Relaxed structures: amorphous SiO2/HfO2 with an oxide layer of 75% Ga and 25% Po

Each slab has the added oxide between SiO2 below and HfO2 above. Learned potentials melted, quenched and relaxed it. DFT then relaxed only its middle, for up to 12 steps.

A slab (Ga6Hf24O109Po2Si24), relaxed in r2SCAN:
165
Lattice="10.5 0 0 0 10.5 0 0 0 29" pbc="T T F"
O 8.595 2.858 5.311
O 0.786 3.398 5.488
O 10.207 0.818 5.576
O 5.875 2.416 5.633
O 2.65 5.409 5.65
O 3.262 2.797 5.786
Si 10.053 2.413 5.914
O 3.583 8.041 5.86
O 1.741 9.798 5.852
O 4.184 0.282 6.072
Si 7.246 3.088 6.213
Si 2.167 3.931 6.191
Si 4.482 1.883 6.317
O 9.866 8.601 6.27
O 5.073 6.066 6.424
Si 3.209 9.513 6.447
Si 0.245 10.005 6.386
O 7.181 4.684 6.495
Si 3.532 6.531 6.464
O 7.477 7.368 6.461
Si 6.567 6.095 6.998
Si 8.673 8.107 7.294
O 10.048 2.59 7.524
O 7.49 2.323 7.622
O 2.063 4.099 7.825
O 4.572 2.184 7.906
O 2.935 6.519 7.984
O 3.147 9.309 8.05
O 0.291 10.341 7.976
O 8.343 9.506 8.089
Si 8.811 2.454 8.544
O 6.499 6.269 8.619
O 8.938 7.068 8.563
Si 2.335 5.307 8.896
Si 9.527 10.202 8.986
Si 4.989 1.747 9.405
O 8.798 3.764 9.431
O 9.097 1.179 9.483
Si 7.702 6.778 9.635
Si 3.462 9.568 9.607
O 6.383 1.035 9.701
O 1.004 5.554 9.757
O 3.834 0.638 9.875
O 4.515 8.396 10.038
O 3.276 4.731 10.054
O 5.153 3.149 10.263
O 9.771 9.456 10.393
O 2.094 9.336 10.516
O 7.565 8.117 10.58
O 7.754 5.634 10.744
Si 8.512 4.23 10.953
Si 4.461 4.389 11.074
O 5.109 5.886 11.28
Ga 6.972 1.481 11.367
Si 0.686 5.595 11.374
Si 4.583 7.438 11.373
Si 8.498 9.161 11.417
O 0.475 7.221 11.476
O 9.88 4.71 11.639
Si 1.728 8.207 11.637
O 7.791 3.066 11.765
O 7.864 0.018 11.95
O 3.038 7.332 11.855
O 5.395 8.317 12.43
Po 1.188 1.083 12.517
O 4.18 3.677 12.532
O 5.604 1.385 12.594
O 1.658 5.162 12.575
O 9.205 8.651 12.803
O 0.602 2.81 12.998
O 1.331 9.073 12.992
O 3.049 1.292 13.157
Si 4.424 2.23 13.264
Si 10.396 9.074 13.795
Si 5.508 8.113 14.041
O 10.418 0.19 14.215
O 6.96 7.467 14.254
Hf 1.285 4.304 14.38
O 4.325 7.165 14.52
O 4.931 2.127 14.839
O 5.348 9.597 14.762
Po 6.608 0.647 15.013
O 9.94 5.081 14.989
O 10.115 8.14 15.058
O 2.926 3.602 15.155
Ga 8.193 8.01 15.376
O 0.389 2.758 15.601
O 1.746 6.039 15.605
Ga 3.075 7.374 15.764
Ga 10.072 1.172 15.887
O 2.305 9.007 15.949
O 7.882 9.693 16.023
Ga 10.496 6.549 16.108
O 8.453 2.115 16.231
Ga 9.446 3.848 16.291
O 8.62 6.679 16.53
Hf 3.814 2.672 16.618
O 6.032 0.837 16.982
O 2.991 1.024 17.216
O 0.143 0.393 17.436
O 3.581 6.775 17.431
O 5.484 3.559 17.478
O 0.242 4.627 17.598
O 6.021 7.701 17.631
Hf 2.009 9.885 17.626
O 8.108 4.3 17.657
O 0.708 7.378 17.688
Hf 7.14 2.409 18.133
O 3.035 3.85 18.141
Hf 7.47 6.311 18.149
Hf 6.881 9.55 18.073
Hf 2.071 5.661 18.183
O 8.378 8.264 18.598
O 8.062 0.51 18.679
O 3.169 9 18.932
Hf 4.522 7.647 19.208
Hf 4.689 4.237 19.348
Hf 9.936 0.917 19.375
Hf 9.834 4.226 19.375
Hf 10.111 7.672 19.368
O 8.68 2.622 19.465
O 6.001 5.805 19.564
O 8.808 5.998 19.572
O 3.432 5.895 19.706
O 5.898 9.241 19.736
O 0.465 9.536 19.675
O 0.643 2.491 19.756
O 5.968 2.644 19.768
O 0.799 5.902 19.823
O 4.774 0.692 21.448
O 10.024 0.698 21.442
O 4.77 4.196 21.446
O 10.019 4.198 21.443
O 4.772 7.696 21.449
O 10.022 7.689 21.446
O 2.05 0.691 21.644
O 7.301 0.692 21.635
O 2.047 4.192 21.648
O 7.297 4.192 21.636
O 2.049 7.686 21.647
O 7.299 7.693 21.637
Hf 0.935 2.442 21.93
Hf 6.184 2.442 21.927
Hf 0.933 5.939 21.936
Hf 6.183 5.942 21.926
Hf 0.936 9.439 21.929
Hf 6.183 9.443 21.93
Hf 3.521 0.69 23.033
Hf 8.771 0.692 23.025
Hf 3.522 4.19 23.034
Hf 8.768 4.191 23.027
Hf 3.521 7.689 23.036
Hf 8.768 7.691 23.028
O 4.814 2.441 23.399
O 10.062 2.444 23.398
O 4.817 5.942 23.402
O 10.062 5.941 23.407
O 4.814 9.444 23.405
O 10.062 9.445 23.396
O 2.372 2.44 23.46
O 7.62 2.442 23.453
O 2.374 5.939 23.466
O 7.621 5.942 23.451
O 2.372 9.438 23.459
O 7.622 9.443 23.454

A slab (Ga6Hf24O109Po2Si24), relaxed in r2SCAN:
165
Lattice="10.5 0 0 0 10.5 0 0 0 29" pbc="T T F"
O 8.186 3.61 5.35
O 2.804 2.815 5.368
O 5.684 2.677 5.516
O 4.209 0.537 5.579
O 9.304 6.249 5.606
O 7.726 0.898 5.734
O 0.268 4.088 5.689
O 0.856 7.983 5.791
Si 4.201 2.12 5.941
Si 7.235 2.443 6.024
Si 9.264 4.665 6.023
O 8.827 8.846 6.032
O 6.186 9.282 6.012
O 3.549 8.567 6.099
Si 1.425 3.113 6.26
Si 9.853 7.605 6.342
Si 4.667 9.713 6.4
Si 7.643 9.903 6.425
O 0.707 1.694 6.654
Si 2.077 8.446 6.775
O 1.689 9.894 7.379
O 4.124 2.274 7.547
O 7.365 2.613 7.646
O 1.978 3.761 7.645
O 8.797 4.752 7.577
Si 0.971 0.713 7.937
O 2.145 7.383 8.007
O 10.065 7.369 7.969
O 4.688 10.034 7.989
O 7.71 10.076 8.036
Si 2.926 2.761 8.514
Si 7.881 3.848 8.564
O 10.11 0.345 8.7
O 1.993 1.491 8.944
Si 6.151 10.146 8.89
Si 0.854 7.152 8.972
O 8.901 2.805 9.483
O 7.024 4.66 9.604
O 5.698 1.006 9.715
O 3.481 3.656 9.696
Si 9.612 1.416 9.937
O 0.959 5.984 10.113
O 0.738 8.337 10.124
O 6.298 9.041 10.099
O 3.475 10.409 11.006
O 8.967 0.382 11.082
Si 4.764 0.843 11.059
O 0.311 1.815 11.06
Si 3.95 3.873 11.192
Si 6.809 4.654 11.227
O 5.203 4.907 11.276
Si 0.882 7.188 11.307
O 4.435 2.348 11.663
Si 6.206 9.105 11.741
O 7.74 5.772 11.896
O 7.111 3.22 11.952
O 5.81 0.181 12.142
Si 10.291 0.623 12.083
O 2.214 7.516 12.148
O 2.857 4.478 12.192
O 10.068 7.011 12.202
Ga 2.575 9.331 12.182
O 5.025 8.165 12.328
O 7.578 8.806 12.535
O 0.898 10.044 12.466
Si 8.971 6.079 12.942
O 9.704 4.751 13.439
O 9.815 1.146 13.593
Po 6.061 2.583 13.578
Ga 3.663 5.294 13.614
O 5.216 4.325 13.909
O 3.268 9.513 13.981
Ga 4.701 8.284 14.147
Si 7.753 8.439 14.123
Po 0.777 3.61 14.194
O 8.335 6.925 14.175
O 2.502 2.07 14.692
O 2.185 5.013 14.747
O 8.926 9.399 14.721
O 7.612 3.03 14.8
O 4.018 6.694 14.825
O 6.336 8.594 14.895
Si 9.728 0.262 14.985
Ga 2.481 0.223 15.12
O 0.686 0.094 15.72
O 0.124 3.776 16.022
O 6.311 1.119 16.068
O 8.937 1.151 16.085
Si 7.603 2.079 16.127
Ga 3.23 5.663 16.288
Ga 3.345 2.421 16.355
O 3.711 0.586 16.467
O 4.188 4.037 16.459
O 7.447 3.003 17.452
O 1.817 5.925 17.529
O 1.96 2.374 17.639
Hf 5.47 0.29 17.771
O 4.37 6.038 17.835
O 6.859 9.196 17.801
O 6.886 5.87 17.867
O 9.779 5.855 17.946
O 4.365 9.041 17.872
O 1.649 9.222 17.86
O 9.669 9.276 17.903
Hf 0.428 4.073 18.032
Hf 0.445 0.469 18.12
O 4.766 2.279 18.144
Hf 5.687 4.185 18.127
O 9.957 2.288 18.167
Hf 0.412 7.59 18.263
Hf 5.78 7.566 18.333
O 7.141 0.75 19.133
Hf 8.237 9.404 19.34
Hf 3.13 2.279 19.395
Hf 8.329 2.385 19.386
Hf 3.02 5.827 19.422
Hf 8.305 5.798 19.393
Hf 3.025 9.287 19.378
O 1.866 0.611 19.538
O 1.908 4.099 19.478
O 7.1 4.046 19.663
O 1.848 7.484 19.679
O 4.372 0.43 19.761
O 9.636 0.483 19.84
O 9.658 4.137 19.82
O 4.423 4.191 19.788
O 7.183 7.588 19.753
O 4.416 7.533 19.903
O 9.671 7.586 19.853
O 3.249 2.31 21.506
O 8.499 2.318 21.51
O 3.254 5.816 21.506
O 8.502 5.815 21.511
O 3.252 9.321 21.51
O 8.503 9.315 21.51
O 0.527 2.316 21.706
O 5.777 2.313 21.703
O 0.53 5.814 21.7
O 5.78 5.816 21.707
O 0.529 9.315 21.708
O 5.782 9.316 21.701
Hf 4.663 0.564 21.994
Hf 9.915 0.565 21.994
Hf 4.667 4.064 21.989
Hf 9.914 4.065 21.994
Hf 4.668 7.566 21.991
Hf 9.916 7.564 21.994
Hf 2.001 2.313 23.093
Hf 7.248 2.314 23.094
Hf 2.002 5.813 23.089
Hf 7.252 5.814 23.097
Hf 2.002 9.315 23.095
Hf 7.251 9.315 23.094
O 0.853 0.565 23.521
O 3.294 0.566 23.469
O 6.102 0.564 23.52
O 8.543 0.567 23.465
O 0.855 4.067 23.519
O 3.296 4.064 23.46
O 6.103 4.064 23.518
O 8.545 4.066 23.469
O 0.855 7.562 23.52
O 3.296 7.566 23.461
O 6.104 7.568 23.522
O 8.546 7.564 23.467

A slab (Ga6Hf24O109Po2Si24), relaxed in r2SCAN:
165
Lattice="10.5 0 0 0 10.5 0 0 0 29" pbc="T T F"
O 7.322 1.73 5.413
O 6.641 9.567 5.493
O 9.236 10.458 5.522
O 0.609 8.67 5.638
O 7.77 4.581 5.731
O 7.495 7.1 5.679
O 1.306 0.767 5.881
O 10.034 6.24 5.944
Si 7.697 0.242 5.965
O 2.22 6.694 6.138
O 4.83 7.526 6.081
Si 6.352 8.117 6.225
Si 0.179 10.134 6.176
Si 7.357 3.101 6.319
Si 8.454 5.959 6.321
O 3.028 2.708 6.352
O 4.219 4.967 6.441
Si 0.727 7.261 6.439
Si 3.73 6.478 6.705
O 5.844 3.1 6.937
Si 1.938 1.7 7.054
Si 4.263 3.494 7.108
O 8.655 2.882 7.248
O 7.672 0.173 7.599
O 6.643 8.289 7.808
O 0.143 10.117 7.806
O 0.671 2.4 7.854
O 8.443 6.073 7.954
O 0.541 7.594 8.039
O 2.887 0.908 8.14
O 3.634 6.554 8.303
Si 9.725 2.888 8.436
Si 7.491 9.409 8.608
O 3.903 3.24 8.7
Si 0.024 8.908 8.887
O 10.012 4.357 9.07
O 8.914 8.836 9.15
Si 3.391 1.841 9.398
Si 8.897 5.46 9.375
O 9.39 1.866 9.704
Si 3.768 7.268 9.741
O 4.242 8.824 9.716
O 6.647 9.875 9.897
O 4.581 0.974 10.05
O 7.622 4.762 10.093
O 0.926 9.344 10.132
O 9.632 6.484 10.387
Si 5.134 10.009 10.405
O 2.266 2.185 10.514
O 2.33 7.213 10.502
O 4.798 6.428 10.668
Si 8.801 1.537 11.192
O 7.369 2.324 11.188
O 3.03 4.545 11.188
Si 1.564 8.398 11.268
Si 7.108 3.899 11.378
O 5.539 4.07 11.546
Si 1.998 3.371 11.629
O 0.559 4.069 11.621
Si 4.402 5.175 11.622
O 8.762 0.033 11.799
Si 9.557 7.008 11.903
O 5.081 9.882 12.036
O 8.057 7.507 12.213
O 0.318 7.969 12.185
O 2.569 9.115 12.282
O 9.567 2.154 12.563
O 7.878 4.462 12.713
Ga 9.815 4.007 12.944
O 2.392 2.783 13.094
O 4.328 5.669 13.15
Si 3.936 9.415 13.074
O 9.77 5.986 13.201
Ga 9.245 0.508 13.557
Hf 7.75 6.487 13.883
O 4.578 8.151 13.874
O 3.539 0.001 14.197
Si 4.467 6.622 14.424
O 0.158 10.159 14.37
O 0.065 3.643 14.63
O 7.88 0.975 14.781
Ga 1.84 3.1 14.766
O 5.98 6.293 15.028
O 8.625 7.948 14.963
Ga 1.85 10.457 15.01
Po 5.962 0.57 15.319
O 8.364 5.306 15.391
Po 0.137 7.674 15.396
O 3.286 6.412 15.454
O 1.974 1.549 15.882
O 2.846 3.863 16.087
Ga 9.773 4.375 16.14
O 1.981 9.026 16.195
O 5.121 2.068 16.279
O 0.333 5.915 16.476
Hf 6.957 5.424 16.85
O 6.577 10.308 17.128
O 7.9 3.692 17.156
O 5.153 4.512 17.324
Hf 3.318 5.514 17.293
O 10.019 8.248 17.288
Hf 3.171 2.219 17.412
O 10.303 3.218 17.45
O 7.297 7.34 17.538
O 4.57 7.334 17.591
O 3.901 0.173 17.682
O 9.226 0.473 17.756
Hf 8.177 9.143 17.837
Hf 3.084 8.788 17.895
Ga 8.526 2.21 18.084
O 2.108 6.904 18.259
O 2.474 4.029 18.483
O 1.632 1.645 18.727
Hf 5.517 0.318 18.997
O 6.876 1.993 19.01
O 6.959 5.434 19.034
Hf 0.341 7.357 19.018
Hf 0.263 0.295 19.135
Hf 0.656 3.66 19.135
Hf 5.832 7.268 19.148
O 1.525 9.218 19.106
Hf 5.756 3.824 19.187
O 6.851 9.164 19.338
O 4.38 2.13 19.411
O 10.162 5.507 19.471
O 4.46 5.544 19.622
O 4.363 9.014 19.593
O 9.502 8.982 19.571
O 9.677 2.129 19.665
O 0.309 0.302 21.241
O 5.558 0.302 21.23
O 0.308 3.8 21.238
O 5.556 3.805 21.231
O 0.309 7.306 21.236
O 5.557 7.302 21.229
O 3.03 0.306 21.423
O 8.283 0.303 21.431
O 3.027 3.803 21.422
O 8.281 3.804 21.43
O 3.031 7.304 21.43
O 8.28 7.306 21.425
Hf 4.147 2.055 21.71
Hf 9.398 2.054 21.722
Hf 4.144 5.553 21.712
Hf 9.394 5.556 21.716
Hf 4.147 9.055 21.71
Hf 9.399 9.053 21.721
Hf 1.565 0.303 22.822
Hf 6.811 0.302 22.817
Hf 1.56 3.802 22.82
Hf 6.808 3.803 22.817
Hf 1.56 7.303 22.821
Hf 6.808 7.303 22.815
O 0.266 2.054 23.198
O 2.71 2.053 23.239
O 5.514 2.056 23.184
O 7.955 2.053 23.243
O 2.705 5.549 23.241
O 0.263 5.557 23.189
O 5.51 5.554 23.187
O 7.953 5.556 23.24
O 0.269 9.052 23.196
O 2.711 9.056 23.24
O 5.515 9.054 23.185
O 7.957 9.051 23.244

A slab (Ga6Hf24O109Po2Si24), relaxed in r2SCAN:
165
Lattice="10.5 0 0 0 10.5 0 0 0 29" pbc="T T F"
O 9.89 1.242 5.345
O 2.17 0.05 5.386
O 4.675 0.869 5.411
O 7.197 1.579 5.588
O 4.207 8.718 5.747
O 5.341 3.475 5.866
Si 0.76 0.581 6.038
Si 3.661 10.243 6.015
Si 5.706 1.906 6.13
O 4.379 6.017 6.125
O 2.787 3.875 6.227
Si 8.631 1.666 6.338
Si 4.265 4.461 6.58
Si 4.683 7.5 6.737
O 0.191 9.733 6.745
O 8.65 3.185 6.927
O 0.354 4.46 6.896
O 1.183 1.843 6.963
O 6.298 7.531 6.999
Si 1.56 3.396 7.175
O 8.454 5.859 7.302
Si 9.352 4.511 7.531
O 8.646 0.603 7.58
O 3.704 10.429 7.641
O 5.608 1.663 7.747
Si 7.62 7.162 7.886
O 8.622 8.437 7.883
Si 9.533 9.768 7.887
O 3.813 7.754 8.093
O 4.452 4.374 8.204
Si 4.726 0.668 8.671
O 2.054 3.38 8.72
O 9.582 4.357 9.127
Si 3.284 4.283 9.338
O 7.421 6.919 9.446
O 9.92 10.219 9.425
O 5.619 10.108 9.51
O 2.686 5.778 9.562
Si 3.691 7.068 9.575
O 3.817 1.423 9.779
O 8.525 2.146 9.996
O 5.061 6.368 10.11
Si 8.621 3.744 10.303
O 7.144 4.455 10.264
Si 9.017 0.655 10.449
Si 6.586 5.991 10.471
O 3.182 8.248 10.513
O 4.004 3.711 10.688
O 7.779 10.211 10.899
Si 6.162 10.332 11.047
Si 4.374 2.17 11.12
O 0.731 7.842 11.231
O 1.842 10.377 11.246
O 5.81 1.428 11.386
Si 2.014 8.779 11.508
O 9.357 4.036 11.732
O 9.829 0.877 11.815
O 6.968 6.481 11.938
Po 1.221 1.578 12.116
O 5.634 9.266 12.11
Po 9.356 7.878 12.221
O 3.547 1.936 12.505
Ga 6.141 7.732 13.017
O 2.598 8.696 13.017
O 4.351 6.724 13.21
Si 9.607 4.564 13.266
O 5.58 3.782 13.443
O 9.544 6.194 13.395
O 10.402 9.05 13.421
O 0.667 4.127 13.631
O 7.848 8.441 13.694
Si 3.085 7.491 13.934
O 0.921 1.156 13.987
O 1.929 6.375 14.085
Ga 4.302 2.461 14.177
O 8.593 3.896 14.317
Ga 5.028 5.324 14.335
O 3.274 4.171 14.57
Si 1.772 4.856 14.624
Ga 6.922 3.433 14.746
O 6.338 6.701 14.656
Hf 10.234 10.27 14.923
O 6.032 1.829 15.002
O 3.509 1.068 15.086
O 8.521 0.579 15.166
O 3.518 8.059 15.361
Hf 7.791 7.724 15.636
Ga 6.856 0.417 15.809
O 5.873 4.546 15.917
O 6.355 9.099 16.039
O 1.21 4.925 16.128
O 9.658 8.594 16.075
Si 2.863 0.577 16.423
O 1.304 10.462 16.382
Ga 4.7 8.425 16.647
O 7.354 6.637 17.311
O 3.828 9.994 17.295
O 6.66 0.704 17.643
O 2.67 1.765 17.555
O 7.538 3.296 17.646
O 4.695 6.841 17.675
O 9.607 0.014 17.92
Hf 6.051 5.157 17.851
O 9.817 6.787 17.855
Hf 0.27 8.655 17.904
O 10.405 3.296 18.021
Hf 0.674 5.274 17.983
O 5.141 3.132 18.114
O 1.785 7.239 18.239
Si 6.469 2.188 18.273
Hf 0.677 1.377 18.386
O 1.501 9.966 18.921
O 2.328 4.825 18.989
O 7.32 8.682 19.247
Hf 3.439 3.151 19.344
Hf 8.776 3.471 19.339
Hf 3.438 6.744 19.285
Hf 8.377 6.962 19.282
O 7.404 5.14 19.415
Hf 3.357 10.434 19.389
Hf 8.222 10.423 19.368
O 7.269 1.87 19.674
O 4.688 5.128 19.719
O 9.819 8.585 19.737
O 4.617 1.465 19.836
O 9.951 5.137 19.805
O 4.181 8.615 19.772
O 9.778 1.612 19.863
O 2.014 1.79 19.861
O 3.431 3.362 21.456
O 8.682 3.356 21.452
O 3.424 6.872 21.46
O 8.676 6.866 21.453
O 3.422 10.369 21.457
O 8.672 10.367 21.451
O 0.709 3.364 21.645
O 5.959 3.364 21.644
O 0.702 6.866 21.651
O 5.951 6.867 21.654
O 0.7 10.367 21.651
O 5.95 10.365 21.653
Hf 4.838 1.616 21.94
Hf 10.088 1.616 21.937
Hf 4.842 5.113 21.941
Hf 10.093 5.112 21.935
Hf 4.835 8.617 21.945
Hf 10.087 8.617 21.937
Hf 2.175 3.364 23.039
Hf 7.426 3.361 23.035
Hf 2.173 6.866 23.042
Hf 7.426 6.864 23.038
Hf 2.171 10.367 23.041
Hf 7.423 10.365 23.038
O 3.466 1.617 23.414
O 8.716 1.611 23.41
O 3.47 5.115 23.41
O 8.721 5.11 23.404
O 3.464 8.621 23.417
O 8.716 8.616 23.408
O 1.024 1.619 23.466
O 6.276 1.617 23.465
O 1.029 5.113 23.465
O 6.282 5.112 23.465
O 1.024 8.617 23.465
O 6.276 8.615 23.468

A slab (Ga6Hf24O109Po2Si24), relaxed in r2SCAN:
165
Lattice="10.5 0 0 0 10.5 0 0 0 29" pbc="T T F"
O 2.688 8.373 5.366
O 5.634 8.903 5.406
O 8.114 7.74 5.463
O 8.917 5.226 5.698
O 0.233 7.231 5.687
O 9.83 2.774 5.911
O 2.514 5.866 6.036
O 7.098 3.295 6.114
Si 9.237 6.753 6.126
Si 4.132 8.754 6.068
O 1.936 1.716 6.186
Si 1.753 7.309 6.213
Si 7.04 8.724 6.21
O 4.581 2.198 6.376
Si 8.638 3.799 6.411
O 4.945 4.82 6.356
O 7.721 10.191 6.429
Si 0.407 1.832 6.738
O 3.812 10.216 6.676
O 10.269 0.332 6.782
Si 5.612 3.394 6.78
Si 3.354 1.25 6.887
Si 3.883 5.871 6.931
O 4.424 7.41 6.956
Si 8.854 0.055 7.542
O 9.16 6.843 7.749
O 6.888 8.104 7.732
O 1.863 7.658 7.833
O 8.757 3.938 8.038
O 0.353 2.418 8.276
O 8.46 1.379 8.392
O 5.71 3.415 8.384
O 3.043 1.366 8.456
O 3.432 5.638 8.486
Si 8.254 7.881 8.603
O 9.001 9.326 8.586
Si 9.342 2.672 8.87
Si 2.546 6.866 9.111
Si 5.186 4.137 9.73
O 5.778 5.693 9.7
O 3.69 7.849 9.683
Si 3.287 1.971 9.923
O 3.693 3.53 9.865
O 8.157 7.351 10.098
O 4.557 1.104 10.421
O 1.561 6.529 10.353
O 9.387 2.846 10.45
O 2.069 1.949 11.007
Si 4.117 8.05 11.213
O 5.682 4.053 11.348
O 5.3 9.164 11.254
Si 5.929 5.693 11.353
Si 5.104 0.215 11.63
O 9.906 5.847 11.566
Si 8.635 6.856 11.555
O 1.781 4.491 11.844
Si 1.023 5.902 11.769
Si 9.456 2.167 11.918
O 4.748 6.682 11.888
O 2.793 8.595 11.928
O 9.527 0.563 11.97
O 6.551 0.775 12.036
O 7.317 6.061 12.107
Si 1.775 2.938 12.291
O 8.991 8.112 12.484
O 8.15 2.744 12.724
O 0.225 2.718 12.766
O 4.035 0.361 12.856
Si 7.115 1.632 13.264
O 1.227 6.604 13.258
Ga 2.719 9.543 13.439
Hf 9.494 9.704 13.463
O 2.699 2.669 13.551
O 5.867 2.185 14.142
O 0.918 9.765 14.058
O 8.07 0.654 14.189
Ga 3.91 1.567 14.354
O 3.158 7.886 14.483
Si 1.928 6.816 14.717
O 5.849 9.562 14.727
O 3.177 10.409 15.127
O 8.806 8.963 15.256
O 2.539 5.483 15.384
O 7.482 4.195 15.454
Po 7.702 6.206 15.716
O 5.703 6.811 15.691
Po 9.961 3.466 15.772
O 9.892 5.424 15.838
Hf 4.658 8.46 15.807
O 4.138 2.599 15.89
Ga 6.015 3.038 15.875
O 1.074 7.615 15.922
Hf 7.351 10.133 15.869
Hf 1.47 9.84 16.18
O 0.306 0.907 16.525
O 7.142 1.617 16.566
O 1.306 3.391 16.762
Hf 3.23 4.242 16.782
O 5.301 4.403 17.05
O 5.917 9.291 17.243
O 3.074 8.573 17.317
O 2.559 0.441 17.571
O 9.338 3.198 17.673
O 7.509 6.086 17.751
O 8.244 10.098 17.872
Hf 1.382 7.216 18.002
Hf 1.234 1.766 18.162
O 2.898 5.828 18.213
O 0.571 9.148 18.228
Hf 8.104 1.768 18.346
O 3.001 3.018 18.539
Ga 6.389 4.668 18.551
O 6.394 2.732 18.808
O 10.291 6.535 18.839
Hf 6.357 9.445 19.145
Hf 3.193 9.716 19.14
O 10.038 1.1 19.218
O 4.879 0.436 19.331
Ga 8.628 6.265 19.426
Hf 9.516 9.713 19.388
O 4.937 8.056 19.496
Hf 4.546 2.515 19.605
Ga 4.037 6.411 19.613
O 4.895 4.698 19.72
O 2.333 7.9 19.832
O 7.904 8.095 19.782
O 7.538 0.551 19.932
O 2.225 0.862 19.926
O 7.719 4.73 19.863
O 3.637 2.687 21.497
O 8.888 2.679 21.5
O 3.643 6.179 21.497
O 8.892 6.181 21.497
O 3.642 9.677 21.5
O 8.891 9.678 21.499
O 1.112 2.68 21.695
O 6.362 2.68 21.694
O 1.118 6.182 21.689
O 6.367 6.181 21.697
O 1.115 9.681 21.695
O 6.365 9.679 21.691
Hf 2.228 0.931 21.984
Hf 7.479 0.93 21.983
Hf 2.231 4.431 21.981
Hf 7.479 4.43 21.983
Hf 2.234 7.931 21.983
Hf 7.484 7.93 21.984
Hf 4.891 2.68 23.081
Hf 10.142 2.679 23.083
Hf 4.896 6.18 23.083
Hf 10.149 6.18 23.079
Hf 4.899 9.678 23.081
Hf 10.146 9.678 23.083
O 0.792 0.929 23.51
O 3.602 0.936 23.452
O 6.042 0.928 23.506
O 8.851 0.931 23.456
O 0.792 4.431 23.505
O 3.599 4.433 23.458
O 6.041 4.429 23.508
O 8.852 4.433 23.454
O 0.798 7.929 23.506
O 3.607 7.929 23.457
O 6.048 7.931 23.509
O 8.858 7.931 23.457
